Relaxed surfaces of InMg3N12Ti12S6 (P-31m)

Miller indices refer to the conventional cell with roughly a = 5.3 Å, c = 17.7 Å. A slab's termination, or an adsorbate's site, needn't be the most stable one. Unless it was free, the lattice is the bulk crystal's, which may come from another functional.

A (0001) slab (2 In, 6 Mg, 24 N, 12 S and 24 Ti atoms), relaxed in RPBE:
68
Lattice="5.3899 0 0 0 9.3356 0 0 0 32.9049" pbc="T T F"
In 5.384 0 7.715
S 1.811 0 9.937
S 4.49 1.572 9.94
S 1.791 3.12 9.939
S 4.484 4.668 9.94
S 1.791 6.216 9.939
S 4.49 7.764 9.94
Ti 3.608 0 11.535
Ti 0.905 1.567 11.531
Ti 3.582 3.128 11.529
Ti 0.887 4.668 11.526
Ti 3.582 6.208 11.529
Ti 0.905 7.769 11.531
N 0 0 12.711
N 2.695 1.559 12.715
N 5.388 3.114 12.716
N 2.694 4.668 12.715
N 5.388 6.221 12.716
N 2.695 7.777 12.715
Ti 1.798 0 13.941
Ti 4.488 1.553 13.949
Ti 4.488 7.782 13.949
Ti 1.792 3.105 13.957
Ti 4.491 4.668 13.964
Ti 1.792 6.231 13.957
N 3.595 0 15.086
N 0.899 1.56 15.087
N 3.592 3.115 15.089
N 0.894 4.668 15.09
N 3.592 6.221 15.089
N 0.899 7.776 15.087
Mg 0.005 0 16.448
Mg 2.697 1.556 16.45
Mg 5.388 3.112 16.455
Mg 2.69 4.668 16.457
Mg 5.388 6.224 16.455
Mg 2.697 7.78 16.45
N 1.8 0 17.815
N 4.493 1.553 17.816
N 1.796 3.108 17.818
N 4.49 4.668 17.819
N 1.796 6.227 17.818
N 4.493 7.783 17.816
Ti 3.594 0 18.941
Ti 0.903 1.563 18.948
Ti 0.903 7.773 18.948
Ti 3.597 3.115 18.956
Ti 0.897 4.668 18.964
Ti 3.597 6.221 18.956
N 0.001 0 20.19
N 2.697 1.553 20.189
N 0 3.109 20.19
N 2.695 4.668 20.194
N 0 6.227 20.19
N 2.697 7.782 20.189
Ti 1.808 0 21.379
Ti 4.503 1.54 21.376
Ti 1.79 3.101 21.373
Ti 4.476 4.668 21.37
Ti 1.79 6.234 21.373
Ti 4.503 7.796 21.376
S 3.601 0 22.965
S 0.904 1.548 22.966
S 3.595 3.096 22.965
S 0.884 4.668 22.968
S 3.595 6.24 22.965
S 0.904 7.787 22.966
In 2.701 4.668 25.189

A (0001) slab with H added as an adsorbate (1 H, 4 In, 12 Mg, 48 N, 24 S and 48 Ti atoms), relaxed in RPBE with the first 74 atoms held:
137
Lattice="5.3899 9.3356 0 -5.3899 9.3356 0 0 0 32.9049" pbc="T T F"
In -0.006 9.336 6.465
In 5.384 9.336 6.465
S -0.9 1.572 8.69
S 1.791 3.12 8.689
S -0.906 4.668 8.69
S 1.791 6.216 8.689
S -0.9 7.764 8.69
S -3.579 9.336 8.687
S 1.811 9.336 8.687
S -0.9 10.908 8.69
S 1.791 12.455 8.689
S -0.906 14.003 8.69
S 1.791 15.552 8.689
S -0.9 17.099 8.69
Ti 0.905 1.567 10.281
Ti 0.887 4.668 10.276
Ti -1.808 6.208 10.279
Ti 3.582 6.208 10.279
Ti -4.484 7.769 10.281
Ti 0.905 7.769 10.281
Ti -1.781 9.336 10.285
Ti 3.608 9.336 10.285
Ti 0.905 10.902 10.281
Ti -1.808 12.463 10.279
Ti 3.582 12.463 10.279
Ti 0.887 14.003 10.276
N 0 0 11.461
N -0.002 3.114 11.466
N 2.694 4.668 11.465
N -0.002 6.221 11.466
N -2.695 7.777 11.465
N 2.695 7.777 11.465
N 0 9.336 11.461
N -2.695 10.894 11.465
N 2.695 10.894 11.465
N -0.002 12.45 11.466
N 2.694 14.003 11.465
N -0.002 15.557 11.466
Ti 1.792 3.105 12.707
Ti -0.899 4.668 12.714
Ti -3.598 6.231 12.707
Ti 1.792 6.231 12.707
Ti -0.902 7.782 12.699
Ti 4.488 7.782 12.699
Ti -3.592 9.336 12.691
Ti 1.798 9.336 12.691
Ti -0.902 10.889 12.699
Ti 4.488 10.889 12.699
Ti 1.792 12.44 12.707
Ti -0.899 14.003 12.714
N 0.899 1.56 13.837
N -1.798 3.115 13.839
N 0.894 4.668 13.84
N -1.798 6.221 13.839
N 3.592 6.221 13.839
N 0.899 7.776 13.837
N -1.795 9.336 13.836
N 3.595 9.336 13.836
N 0.899 10.895 13.837
N -1.798 12.45 13.839
N 0.894 14.003 13.84
N 0.899 17.112 13.837
Mg -0.002 3.112 15.205
Mg 2.69 4.668 15.207
Mg -0.002 6.224 15.205
Mg -2.693 7.78 15.2
Mg 2.697 7.78 15.2
Mg -5.385 9.336 15.198
Mg 0.005 9.336 15.198
Mg -2.693 10.892 15.2
Mg 2.697 10.892 15.2
Mg -0.002 12.448 15.205
Mg 2.69 14.003 15.207
Mg -0.002 15.559 15.205
N -0.897 1.556 16.566
N 1.796 3.11 16.569
N -0.901 4.668 16.568
N -3.594 6.225 16.568
N 1.796 6.225 16.569
N -0.897 7.78 16.566
N 4.493 7.781 16.567
N -3.591 9.336 16.566
N 1.799 9.335 16.566
N -0.897 10.89 16.567
N 1.796 12.446 16.568
N -0.899 14.003 16.572
Ti -1.794 3.114 17.699
Ti 0.903 4.668 17.708
Ti -1.794 6.222 17.699
Ti 3.594 6.225 17.709
Ti 0.902 7.778 17.7
Ti -1.797 9.333 17.698
Ti 3.593 9.338 17.698
Ti -4.488 10.894 17.7
Ti 0.897 10.895 17.699
Ti -1.796 12.446 17.709
Ti 0.891 14.003 17.706
Ti 0.897 17.111 17.699
N 0 -0.001 18.94
N -0.001 3.111 18.939
N -2.693 4.668 18.939
N 2.692 4.668 18.945
N -0.001 6.225 18.939
N -2.692 7.783 18.938
N 2.696 7.78 18.941
N 0 9.336 18.94
N -2.694 10.891 18.941
N 2.698 10.889 18.938
N 0 12.445 18.941
N 0 15.561 18.941
Ti -0.895 1.554 20.134
Ti 1.785 3.111 20.137
Ti -0.907 4.668 20.134
Ti -3.587 6.239 20.124
Ti 1.785 6.224 20.137
Ti -0.895 7.782 20.134
Ti -3.586 9.341 20.134
Ti 1.804 9.33 20.134
Ti -0.89 10.879 20.133
Ti 1.803 12.433 20.124
Ti -0.914 14.003 20.13
Ti -0.89 17.128 20.133
S 0.897 1.554 21.718
S 0.886 4.668 21.713
S -1.798 6.229 21.714
S 3.59 6.231 21.722
S -4.486 7.786 21.716
S 0.897 7.782 21.718
S -1.794 9.334 21.717
S 3.596 9.337 21.717
S 0.904 10.886 21.716
S -1.8 12.44 21.722
S 3.591 12.442 21.714
S 0.904 14.003 21.694
In -2.277 14.003 24.271
In 1.815 14.003 24.437
H -0.24 14.003 24.674

A (0001) slab with H added as an adsorbate (1 H, 4 In, 12 Mg, 48 N, 24 S and 48 Ti atoms), relaxed in RPBE with the first 74 atoms held:
137
Lattice="5.3899 9.3356 0 -5.3899 9.3356 0 0 0 32.9049" pbc="T T F"
In -0.006 9.336 6.465
In 5.384 9.336 6.465
S -0.9 1.572 8.69
S 1.791 3.12 8.689
S -0.906 4.668 8.69
S 1.791 6.216 8.689
S -0.9 7.764 8.69
S -3.579 9.336 8.687
S 1.811 9.336 8.687
S -0.9 10.908 8.69
S 1.791 12.455 8.689
S -0.906 14.003 8.69
S 1.791 15.552 8.689
S -0.9 17.099 8.69
Ti 0.905 1.567 10.281
Ti 0.887 4.668 10.276
Ti -1.808 6.208 10.279
Ti 3.582 6.208 10.279
Ti -4.484 7.769 10.281
Ti 0.905 7.769 10.281
Ti -1.781 9.336 10.285
Ti 3.608 9.336 10.285
Ti 0.905 10.902 10.281
Ti -1.808 12.463 10.279
Ti 3.582 12.463 10.279
Ti 0.887 14.003 10.276
N 0 0 11.461
N -0.002 3.114 11.466
N 2.694 4.668 11.465
N -0.002 6.221 11.466
N -2.695 7.777 11.465
N 2.695 7.777 11.465
N 0 9.336 11.461
N -2.695 10.894 11.465
N 2.695 10.894 11.465
N -0.002 12.45 11.466
N 2.694 14.003 11.465
N -0.002 15.557 11.466
Ti 1.792 3.105 12.707
Ti -0.899 4.668 12.714
Ti -3.598 6.231 12.707
Ti 1.792 6.231 12.707
Ti -0.902 7.782 12.699
Ti 4.488 7.782 12.699
Ti -3.592 9.336 12.691
Ti 1.798 9.336 12.691
Ti -0.902 10.889 12.699
Ti 4.488 10.889 12.699
Ti 1.792 12.44 12.707
Ti -0.899 14.003 12.714
N 0.899 1.56 13.837
N -1.798 3.115 13.839
N 0.894 4.668 13.84
N -1.798 6.221 13.839
N 3.592 6.221 13.839
N 0.899 7.776 13.837
N -1.795 9.336 13.836
N 3.595 9.336 13.836
N 0.899 10.895 13.837
N -1.798 12.45 13.839
N 0.894 14.003 13.84
N 0.899 17.112 13.837
Mg -0.002 3.112 15.205
Mg 2.69 4.668 15.207
Mg -0.002 6.224 15.205
Mg -2.693 7.78 15.2
Mg 2.697 7.78 15.2
Mg -5.385 9.336 15.198
Mg 0.005 9.336 15.198
Mg -2.693 10.892 15.2
Mg 2.697 10.892 15.2
Mg -0.002 12.448 15.205
Mg 2.69 14.003 15.207
Mg -0.002 15.559 15.205
N -0.898 1.557 16.565
N 1.796 3.113 16.571
N -0.895 4.665 16.574
N -3.59 6.227 16.569
N 1.793 6.224 16.57
N -0.895 7.779 16.565
N 4.491 7.783 16.565
N -3.59 9.338 16.562
N 1.797 9.336 16.563
N -0.894 10.889 16.564
N 1.801 12.442 16.567
N -0.902 14.002 16.571
Ti 0.898 1.557 17.701
Ti 0.895 4.665 17.703
Ti -1.803 6.229 17.705
Ti 0.895 7.773 17.692
Ti 3.596 9.317 17.7
Ti -1.805 9.351 17.694
Ti 0.904 10.895 17.689
Ti 3.594 12.437 17.696
Ti -1.786 12.461 17.709
Ti 0.91 14.005 17.732
Ti -1.786 15.548 17.711
Ti 0.899 17.111 17.706
N 0.001 0.001 18.935
N 0.001 3.114 18.947
N -2.68 4.669 18.946
N 2.69 4.668 18.949
N -0.003 6.22 18.944
N -2.693 7.781 18.938
N 2.689 7.776 18.938
N 0.004 9.336 18.931
N -2.692 10.89 18.935
N 2.697 10.895 18.938
N 0.005 12.447 18.941
N -0.002 15.561 18.941
Ti -0.887 1.538 20.124
Ti -0.943 4.652 20.101
Ti 1.778 6.26 20.111
Ti -0.893 7.805 20.116
Ti 4.49 7.792 20.122
Ti -3.578 9.348 20.119
Ti 1.805 9.342 20.125
Ti -0.868 10.88 20.117
Ti -3.58 12.414 20.115
Ti 1.793 12.43 20.124
Ti -0.905 14.013 20.125
Ti 1.782 15.578 20.126
S -1.766 6.232 21.701
S 3.568 6.248 21.721
S -4.5 7.812 21.721
S 0.899 7.798 21.706
S -1.785 9.336 21.713
S 3.594 9.338 21.713
S -4.487 10.889 21.712
S 0.907 10.882 21.718
S -1.792 12.407 21.701
S 3.567 12.403 21.748
S 0.899 13.999 21.75
S 1.019 4.657 21.85
H -0.309 4.117 22.004
In -3.4 6.468 23.94
In -1.147 13.928 23.941

A (0001) slab with OH added as an adsorbate (1 H, 4 In, 12 Mg, 48 N, 1 O, 24 S and 48 Ti atoms), relaxed in RPBE with the first 74 atoms held:
138
Lattice="5.3899 9.3356 0 -5.3899 9.3356 0 0 0 32.9049" pbc="T T F"
In -0.006 9.336 6.465
In 5.384 9.336 6.465
S -0.9 1.572 8.69
S 1.791 3.12 8.689
S -0.906 4.668 8.69
S 1.791 6.216 8.689
S -0.9 7.764 8.69
S -3.579 9.336 8.687
S 1.811 9.336 8.687
S -0.9 10.908 8.69
S 1.791 12.455 8.689
S -0.906 14.003 8.69
S 1.791 15.552 8.689
S -0.9 17.099 8.69
Ti 0.905 1.567 10.281
Ti 0.887 4.668 10.276
Ti -1.808 6.208 10.279
Ti 3.582 6.208 10.279
Ti -4.484 7.769 10.281
Ti 0.905 7.769 10.281
Ti -1.781 9.336 10.285
Ti 3.608 9.336 10.285
Ti 0.905 10.902 10.281
Ti -1.808 12.463 10.279
Ti 3.582 12.463 10.279
Ti 0.887 14.003 10.276
N 0 0 11.461
N -0.002 3.114 11.466
N 2.694 4.668 11.465
N -0.002 6.221 11.466
N -2.695 7.777 11.465
N 2.695 7.777 11.465
N 0 9.336 11.461
N -2.695 10.894 11.465
N 2.695 10.894 11.465
N -0.002 12.45 11.466
N 2.694 14.003 11.465
N -0.002 15.557 11.466
Ti 1.792 3.105 12.707
Ti -0.899 4.668 12.714
Ti -3.598 6.231 12.707
Ti 1.792 6.231 12.707
Ti -0.902 7.782 12.699
Ti 4.488 7.782 12.699
Ti -3.592 9.336 12.691
Ti 1.798 9.336 12.691
Ti -0.902 10.889 12.699
Ti 4.488 10.889 12.699
Ti 1.792 12.44 12.707
Ti -0.899 14.003 12.714
N 0.899 1.56 13.837
N -1.798 3.115 13.839
N 0.894 4.668 13.84
N -1.798 6.221 13.839
N 3.592 6.221 13.839
N 0.899 7.776 13.837
N -1.795 9.336 13.836
N 3.595 9.336 13.836
N 0.899 10.895 13.837
N -1.798 12.45 13.839
N 0.894 14.003 13.84
N 0.899 17.112 13.837
Mg -0.002 3.112 15.205
Mg 2.69 4.668 15.207
Mg -0.002 6.224 15.205
Mg -2.693 7.78 15.2
Mg 2.697 7.78 15.2
Mg -5.385 9.336 15.198
Mg 0.005 9.336 15.198
Mg -2.693 10.892 15.2
Mg 2.697 10.892 15.2
Mg -0.002 12.448 15.205
Mg 2.69 14.003 15.207
Mg -0.002 15.559 15.205
N -0.898 1.555 16.566
N 1.796 3.111 16.568
N -0.901 4.668 16.567
N -3.593 6.225 16.569
N 1.796 6.225 16.568
N -0.898 7.781 16.566
N 4.492 7.781 16.567
N -3.592 9.337 16.566
N 1.798 9.335 16.566
N -0.898 10.891 16.567
N 1.797 12.446 16.569
N -0.898 14.003 16.571
Ti -1.796 3.114 17.7
Ti 0.902 4.668 17.708
Ti -1.796 6.221 17.7
Ti 3.594 6.224 17.706
Ti 0.902 7.778 17.7
Ti -1.795 9.334 17.696
Ti 3.595 9.338 17.696
Ti -4.488 10.893 17.7
Ti 0.899 10.895 17.7
Ti -1.796 12.447 17.706
Ti 0.893 14.003 17.709
Ti 0.899 17.112 17.7
N -0.001 3.111 18.939
N -2.695 4.668 18.941
N 2.694 4.668 18.943
N -0.001 6.225 18.939
N -2.694 7.782 18.938
N 2.696 7.781 18.941
N -5.389 9.335 18.94
N 0.001 9.337 18.94
N -2.694 10.891 18.941
N 2.696 10.889 18.938
N 0 12.446 18.942
N 0 15.561 18.942
Ti -0.895 1.553 20.132
Ti 1.787 3.111 20.136
Ti -0.906 4.668 20.13
Ti -3.588 6.235 20.129
Ti 1.787 6.224 20.136
Ti -0.895 7.783 20.132
Ti -3.588 9.34 20.133
Ti 1.802 9.331 20.133
Ti -0.891 10.882 20.134
Ti 1.802 12.436 20.129
Ti -0.912 14.003 20.131
Ti -0.891 17.125 20.134
S 0.898 1.554 21.717
S 0.885 4.668 21.711
S -1.794 6.23 21.713
S 3.59 6.229 21.719
S -4.487 7.786 21.716
S 0.898 7.782 21.717
S -1.794 9.335 21.716
S 3.596 9.337 21.716
S 0.903 10.885 21.716
S -1.8 12.442 21.719
S 3.596 12.441 21.713
S 0.9 14.003 21.707
In -2.282 14.003 24.379
In 2.071 14.003 24.444
O -0.109 14.003 25.148
H -0.132 14.003 26.121

A (0001) slab (4 In, 12 Mg, 48 N, 24 S and 48 Ti atoms), relaxed in RPBE with the first 74 atoms held:
136
Lattice="5.3899 9.3356 0 -5.3899 9.3356 0 0 0 32.9049" pbc="T T F"
In -0.006 9.336 6.465
In 5.384 9.336 6.465
S -0.9 1.572 8.69
S 1.791 3.12 8.689
S -0.906 4.668 8.69
S 1.791 6.216 8.689
S -0.9 7.764 8.69
S -3.579 9.336 8.687
S 1.811 9.336 8.687
S -0.9 10.908 8.69
S 1.791 12.455 8.689
S -0.906 14.003 8.69
S 1.791 15.552 8.689
S -0.9 17.099 8.69
Ti 0.905 1.567 10.281
Ti 0.887 4.668 10.276
Ti -1.808 6.208 10.279
Ti 3.582 6.208 10.279
Ti -4.484 7.769 10.281
Ti 0.905 7.769 10.281
Ti -1.781 9.336 10.285
Ti 3.608 9.336 10.285
Ti 0.905 10.902 10.281
Ti -1.808 12.463 10.279
Ti 3.582 12.463 10.279
Ti 0.887 14.003 10.276
N 0 0 11.461
N -0.002 3.114 11.466
N 2.694 4.668 11.465
N -0.002 6.221 11.466
N -2.695 7.777 11.465
N 2.695 7.777 11.465
N 0 9.336 11.461
N -2.695 10.894 11.465
N 2.695 10.894 11.465
N -0.002 12.45 11.466
N 2.694 14.003 11.465
N -0.002 15.557 11.466
Ti 1.792 3.105 12.707
Ti -0.899 4.668 12.714
Ti -3.598 6.231 12.707
Ti 1.792 6.231 12.707
Ti -0.902 7.782 12.699
Ti 4.488 7.782 12.699
Ti -3.592 9.336 12.691
Ti 1.798 9.336 12.691
Ti -0.902 10.889 12.699
Ti 4.488 10.889 12.699
Ti 1.792 12.44 12.707
Ti -0.899 14.003 12.714
N 0.899 1.56 13.837
N -1.798 3.115 13.839
N 0.894 4.668 13.84
N -1.798 6.221 13.839
N 3.592 6.221 13.839
N 0.899 7.776 13.837
N -1.795 9.336 13.836
N 3.595 9.336 13.836
N 0.899 10.895 13.837
N -1.798 12.45 13.839
N 0.894 14.003 13.84
N 0.899 17.112 13.837
Mg -0.002 3.112 15.205
Mg 2.69 4.668 15.207
Mg -0.002 6.224 15.205
Mg -2.693 7.78 15.2
Mg 2.697 7.78 15.2
Mg -5.385 9.336 15.198
Mg 0.005 9.336 15.198
Mg -2.693 10.892 15.2
Mg 2.697 10.892 15.2
Mg -0.002 12.448 15.205
Mg 2.69 14.003 15.207
Mg -0.002 15.559 15.205
N -0.903 4.668 16.569
N -3.596 6.228 16.568
N 1.795 6.228 16.567
N -0.899 7.783 16.566
N 4.491 7.783 16.567
N -3.591 9.335 16.565
N 1.799 9.336 16.565
N -0.899 10.889 16.567
N 4.491 10.888 16.566
N -3.595 12.443 16.567
N 1.794 12.443 16.568
N -0.902 14.003 16.569
Ti 0.901 1.565 17.698
Ti -1.796 3.118 17.708
Ti 0.893 4.668 17.718
Ti -1.796 6.218 17.708
Ti 3.592 6.22 17.707
Ti 0.901 7.771 17.698
Ti -1.797 9.334 17.69
Ti 3.593 9.337 17.69
Ti 0.9 10.901 17.696
Ti -1.798 12.452 17.707
Ti 0.892 14.003 17.715
Ti 0.9 17.106 17.696
N -0.003 3.108 18.94
N 2.693 4.668 18.943
N -0.003 6.228 18.94
N -2.696 7.783 18.939
N 2.694 7.783 18.939
N -0.001 9.336 18.94
N 5.388 9.335 18.94
N -2.696 10.889 18.939
N 2.694 10.888 18.939
N -0.002 12.444 18.94
N 2.693 14.003 18.943
N -0.002 15.563 18.94
Ti -0.889 1.541 20.127
Ti 1.786 3.103 20.125
Ti -0.917 4.668 20.122
Ti 1.786 6.233 20.125
Ti -0.889 7.794 20.127
Ti 4.501 7.795 20.127
Ti -3.585 9.336 20.129
Ti 1.805 9.335 20.129
Ti -0.889 10.877 20.127
Ti 1.787 12.437 20.124
Ti -0.918 14.003 20.121
Ti 1.787 15.57 20.124
S 0.881 4.668 21.719
S -1.799 6.24 21.716
S 3.592 6.24 21.716
S -4.489 7.787 21.715
S 0.901 7.788 21.716
S -1.793 9.336 21.714
S 3.597 9.336 21.714
S -4.489 10.883 21.716
S 0.901 10.884 21.715
S -1.798 12.432 21.716
S 3.591 12.432 21.716
S 0.88 14.003 21.717
In 2.69 4.668 23.94
In 2.688 14.003 23.942

A (0001) slab with OH added as an adsorbate (1 H, 4 In, 12 Mg, 48 N, 1 O, 24 S and 48 Ti atoms), relaxed in RPBE with the first 74 atoms held:
138
Lattice="5.3899 9.3356 0 -5.3899 9.3356 0 0 0 32.9049" pbc="T T F"
In -0.006 9.336 6.465
In 5.384 9.336 6.465
S -0.9 1.572 8.69
S 1.791 3.12 8.689
S -0.906 4.668 8.69
S 1.791 6.216 8.689
S -0.9 7.764 8.69
S -3.579 9.336 8.687
S 1.811 9.336 8.687
S -0.9 10.908 8.69
S 1.791 12.455 8.689
S -0.906 14.003 8.69
S 1.791 15.552 8.689
S -0.9 17.099 8.69
Ti 0.905 1.567 10.281
Ti 0.887 4.668 10.276
Ti -1.808 6.208 10.279
Ti 3.582 6.208 10.279
Ti -4.484 7.769 10.281
Ti 0.905 7.769 10.281
Ti -1.781 9.336 10.285
Ti 3.608 9.336 10.285
Ti 0.905 10.902 10.281
Ti -1.808 12.463 10.279
Ti 3.582 12.463 10.279
Ti 0.887 14.003 10.276
N 0 0 11.461
N -0.002 3.114 11.466
N 2.694 4.668 11.465
N -0.002 6.221 11.466
N -2.695 7.777 11.465
N 2.695 7.777 11.465
N 0 9.336 11.461
N -2.695 10.894 11.465
N 2.695 10.894 11.465
N -0.002 12.45 11.466
N 2.694 14.003 11.465
N -0.002 15.557 11.466
Ti 1.792 3.105 12.707
Ti -0.899 4.668 12.714
Ti -3.598 6.231 12.707
Ti 1.792 6.231 12.707
Ti -0.902 7.782 12.699
Ti 4.488 7.782 12.699
Ti -3.592 9.336 12.691
Ti 1.798 9.336 12.691
Ti -0.902 10.889 12.699
Ti 4.488 10.889 12.699
Ti 1.792 12.44 12.707
Ti -0.899 14.003 12.714
N 0.899 1.56 13.837
N -1.798 3.115 13.839
N 0.894 4.668 13.84
N -1.798 6.221 13.839
N 3.592 6.221 13.839
N 0.899 7.776 13.837
N -1.795 9.336 13.836
N 3.595 9.336 13.836
N 0.899 10.895 13.837
N -1.798 12.45 13.839
N 0.894 14.003 13.84
N 0.899 17.112 13.837
Mg -0.002 3.112 15.205
Mg 2.69 4.668 15.207
Mg -0.002 6.224 15.205
Mg -2.693 7.78 15.2
Mg 2.697 7.78 15.2
Mg -5.385 9.336 15.198
Mg 0.005 9.336 15.198
Mg -2.693 10.892 15.2
Mg 2.697 10.892 15.2
Mg -0.002 12.448 15.205
Mg 2.69 14.003 15.207
Mg -0.002 15.559 15.205
N -0.897 1.555 16.568
N -0.899 4.667 16.571
N 1.797 6.225 16.569
N -0.899 7.782 16.568
N 4.492 7.781 16.565
N -3.593 9.336 16.566
N 1.798 9.337 16.567
N -0.898 10.891 16.567
N -3.593 12.445 16.568
N 1.796 12.446 16.569
N -0.9 14.002 16.567
N 1.795 15.56 16.568
Ti 0.898 1.558 17.698
Ti -1.796 3.115 17.708
Ti 0.894 4.669 17.71
Ti -1.793 6.222 17.709
Ti 3.591 6.224 17.699
Ti -4.489 7.776 17.698
Ti 0.898 7.778 17.705
Ti -1.794 9.332 17.698
Ti 3.593 9.336 17.697
Ti 0.9 10.892 17.702
Ti -1.799 12.447 17.696
Ti 0.899 14.003 17.701
N 0 0.002 18.939
N 0.001 3.111 18.944
N -2.695 4.667 18.943
N 2.694 4.666 18.938
N -0.001 6.225 18.943
N -2.694 7.781 18.94
N 2.696 7.782 18.939
N -0.001 9.334 18.942
N -2.695 10.891 18.94
N 2.696 10.89 18.942
N -0.001 12.445 18.937
N -0.002 15.56 18.934
Ti -0.891 1.551 20.136
Ti -0.903 4.668 20.135
Ti 1.8 6.228 20.128
Ti -0.901 7.789 20.134
Ti 4.492 7.783 20.129
Ti -3.592 9.333 20.133
Ti 1.804 9.344 20.137
Ti -0.898 10.891 20.134
Ti -3.589 12.438 20.136
Ti 1.793 12.448 20.136
Ti -0.906 13.997 20.121
Ti 1.786 15.559 20.131
S 0.903 4.666 21.72
S -1.805 6.226 21.721
S 0.898 7.784 21.721
S -1.798 9.339 21.716
S 3.598 9.335 21.716
S -4.488 10.886 21.717
S 0.897 10.894 21.717
S -1.795 12.444 21.715
S 3.592 12.444 21.722
S 0.883 14.003 21.702
S -1.788 15.559 21.701
S 0.896 17.117 21.714
In -2.497 4.81 24.385
In 1.603 6.165 24.369
O -0.444 5.46 25.149
H -0.426 5.415 26.12
